Relaxed surfaces of MgLi10P4O16 (Pm)

Miller indices refer to the conventional cell with roughly a = 4.9 Å, b = 6.1 Å, c = 10.5 Å, beta = 90.2°. A slab's termination, or an adsorbate's site, needn't be the most stable one. Unless it was free, the lattice is the bulk crystal's, which may come from another functional.

A (001) slab (10 Li, 1 Mg, 16 O and 4 P atoms), relaxed in r2SCAN with the first 15 atoms held:
31
Lattice="4.8646 0 0 0 6.1505 0 0 0 22.8911" pbc="T T F"
O 4.522 0 9.394
O 3.922 3.075 9.801
P 2.353 3.075 9.853
O 1.847 1.824 10.539
O 1.847 4.327 10.539
Li 4.804 1.432 10.603
Li 4.804 4.718 10.603
Li 2.355 1.508 12.349
Li 2.355 4.642 12.349
O 4.314 1.27 12.481
O 4.314 4.881 12.481
O 1.504 0 13.193
P 4.826 0 13.197
Li 4.798 3.075 13.237
O 1.929 3.075 13.523
O 4.245 1.309 7.277
O 4.245 4.842 7.277
Li 2.441 1.442 7.516
Li 2.441 4.708 7.516
O 1.453 0 7.555
P 4.838 0 7.912
Mg 4.759 3.075 8.025
O 1.876 3.075 8.318
O 4.33 0 14.668
Li 2.348 0 14.982
P 2.385 3.075 15.011
O 3.944 3.075 15.043
Li 0.005 1.573 15.631
Li 0.005 4.577 15.631
O 1.868 1.795 15.69
O 1.868 4.355 15.69

A (013) slab (40 Li, 4 Mg, 64 O and 16 P atoms), relaxed in r2SCAN with the first 62 atoms held:
124
Lattice="4.8646 0 0 0.0255 21.1872 0 0 0 27.8749" pbc="T T F"
O 1.529 8.751 11.355
O 1.906 13.682 11.442
O 4.347 15.78 11.414
Li 4.804 3.193 11.605
P 0.043 8.611 11.603
O 4.32 10.083 11.628
Li 4.838 13.944 11.603
Li 2.377 15.649 11.646
O 1.847 3.565 11.741
O 3.922 5.018 11.713
Li 2.399 10.309 11.667
Li 4.824 19.16 11.683
Li 2.38 20.961 11.68
P 2.353 4.992 11.759
O 1.954 19.019 11.932
O 4.339 21.104 11.912
O 4.522 7.896 12.87
O 1.847 5.745 12.971
Li 4.838 16.567 13.084
O 1.504 0.672 13.156
P 4.826 0.67 13.16
O 4.314 2.128 13.16
Li 2.355 2.401 13.163
Li 4.804 6.054 13.22
Mg 4.782 11.236 13.208
Li 2.399 13.035 13.206
O 1.906 16.841 13.225
P 2.431 18.299 13.208
O 3.979 18.268 13.263
O 4.32 13.185 13.379
O 1.893 11.099 13.451
O 1.529 14.107 14.378
O 4.347 21.136 14.437
O 1.906 19.038 14.465
Li 4.804 8.549 14.628
P 0.043 13.967 14.626
Li 4.838 19.3 14.626
Li 4.798 3.329 14.706
Li 2.355 5.13 14.703
O 3.922 10.374 14.736
O 4.32 15.44 14.651
Li 2.399 15.665 14.69
Li 2.377 21.006 14.669
O 1.847 8.921 14.764
P 2.353 10.348 14.782
O 4.314 5.273 14.935
O 1.929 3.188 14.955
O 4.522 13.252 15.893
O 1.847 11.101 15.994
Li 4.813 0.737 16.107
O 1.881 1.01 16.248
P 2.405 2.468 16.23
O 1.504 6.029 16.179
P 4.826 6.027 16.183
O 4.314 7.484 16.183
Li 2.355 7.757 16.186
Li 4.804 11.41 16.243
Mg 4.782 16.593 16.231
Li 2.399 18.392 16.229
O 3.954 2.437 16.286
O 4.32 18.541 16.402
O 1.893 16.456 16.474
Li 2.435 2.445 7.047
O 4.249 2.757 7.109
O 1.867 0.543 7.441
Mg 0.018 1.03 7.838
O 1.502 3.747 7.926
P 0.052 3.5 8.323
O 1.852 19.355 8.454
P 2.354 20.781 8.616
O 3.921 20.771 8.589
O 4.256 4.829 8.709
Li 4.854 19.053 8.67
Li 2.424 5.022 8.813
Li 4.852 13.911 8.847
Li 2.423 15.458 8.82
O 1.869 13.666 8.922
O 4.29 15.735 8.895
O 4.801 2.428 9.441
O 1.815 0.208 9.909
Li 4.849 11.165 10.121
O 1.507 16.518 10.078
P 4.825 16.494 10.123
O 4.321 17.966 10.102
Mg 4.767 6.037 10.219
O 1.822 11.489 10.239
P 2.369 12.914 10.174
O 3.933 12.864 10.152
Li 2.36 18.238 10.186
Li 0.064 0.732 10.385
O 4.287 7.862 10.417
O 1.84 5.687 10.453
Li 2.338 7.791 12.938
O 1.879 3.257 17.444
O 4.329 5.288 17.445
O 1.515 19.514 17.362
O 4.261 20.817 17.482
Li 0.012 3.398 17.571
P 4.877 19.417 17.637
Li 2.351 5.118 17.735
Li 4.792 13.978 17.746
Li 2.461 21.004 17.695
Li 4.798 8.655 17.786
Li 2.352 10.421 17.759
O 1.835 14.302 17.779
P 2.345 15.74 17.842
O 3.915 15.748 17.773
O 1.94 8.497 17.924
O 4.347 10.522 17.884
O 4.506 18.734 18.914
Li 2.377 13.021 18.969
O 1.821 16.489 19.024
Li 4.85 6.138 19.099
O 4.22 12.731 19.072
O 1.843 6.307 19.18
P 2.367 7.751 19.229
P 4.775 11.317 19.167
O 1.466 11.36 19.208
O 3.921 7.727 19.297
Li 0.041 17.017 19.28
O 1.82 8.525 20.437
O 4.253 10.563 20.402
Li 2.38 10.35 20.53
Li 4.824 8.789 20.582

A (012) slab (30 Li, 3 Mg, 48 O and 12 P atoms), relaxed in r2SCAN with the first 31 atoms held:
93
Lattice="4.8646 0 0 0.0255 16.1168 0 0 0 25.5473" pbc="T T F"
Li 4.798 0.856 11.134
Mg 4.782 8.904 11.146
O 1.929 0.67 11.353
O 1.893 8.723 11.359
Li 2.355 2.625 11.469
Li 2.399 10.671 11.481
O 4.314 2.722 11.724
O 4.32 10.786 11.679
Li 4.804 5.997 12.036
Li 4.838 14.163 12.024
O 1.847 6.338 12.24
O 1.906 14.406 12.213
P 2.353 7.736 12.526
O 3.922 7.77 12.485
P 2.431 15.841 12.47
O 3.979 15.8 12.519
O 1.529 11.504 12.834
O 1.504 3.231 13.087
P 4.826 3.228 13.091
P 0.043 11.32 13.051
O 4.314 4.66 13.364
Li 2.355 4.927 13.418
O 4.32 12.762 13.352
Li 2.399 12.976 13.432
O 1.881 0.214 13.844
O 1.847 8.248 13.857
Li 4.813 0.442 14.051
O 4.321 2.28 14.21
Li 4.804 8.505 14.159
O 4.522 10.38 14.162
Li 2.351 2.109 14.413
O 1.783 3.945 7.292
Li 2.447 5.8 7.391
O 1.9 12.117 7.381
Li 0.019 12.399 7.371
Li 2.443 13.919 7.634
O 4.254 6.1 7.683
O 4.314 14.157 7.73
O 1.768 1.448 7.957
Li 4.772 1.182 8.056
Li 0.022 9.517 8.113
P 2.274 2.841 8.282
O 3.814 2.82 8.294
Mg 0.115 4.303 8.277
O 1.85 9.747 8.289
O 3.961 11.103 8.453
P 2.399 11.17 8.485
O 1.542 6.869 8.619
P 0.069 6.699 8.944
P 4.834 14.648 9.097
O 1.514 14.659 9.08
O 4.334 8.067 9.375
Li 2.384 8.316 9.413
O 4.316 16.081 9.371
Li 2.328 0.202 9.501
O 1.685 3.309 9.637
O 1.944 11.688 9.869
O 4.729 5.594 10.008
Li 4.831 11.86 10.141
O 4.341 13.698 10.209
Li 2.368 13.542 10.531
Li 0.473 4.005 10.793
O 1.92 5.374 15.241
Li 4.802 5.537 15.17
Mg 4.767 13.567 15.212
O 1.887 13.386 15.295
Li 2.343 7.284 15.469
Li 2.374 15.337 15.547
O 4.301 15.428 15.515
O 4.335 7.354 15.62
Li 4.771 2.708 16.104
O 1.829 3.011 16.103
Li 4.76 10.712 16.107
O 1.793 11.027 16.19
P 2.364 4.426 16.396
O 3.91 4.39 16.444
P 2.301 12.427 16.52
O 3.871 12.427 16.506
O 1.39 0.122 16.787
P 4.773 16.041 16.946
P 4.761 7.882 17.033
O 4.096 1.308 17.074
O 1.451 7.923 17.079
O 4.198 9.286 17.216
Li 2.358 9.582 17.164
Li 2.322 1.558 17.331
O 1.814 4.947 17.731
O 1.743 12.957 17.802
Li 4.809 5.127 17.934
O 4.362 15.079 18.013
O 4.243 6.909 18.105
Li 2.37 6.699 18.202
Li 4.823 13.352 18.19
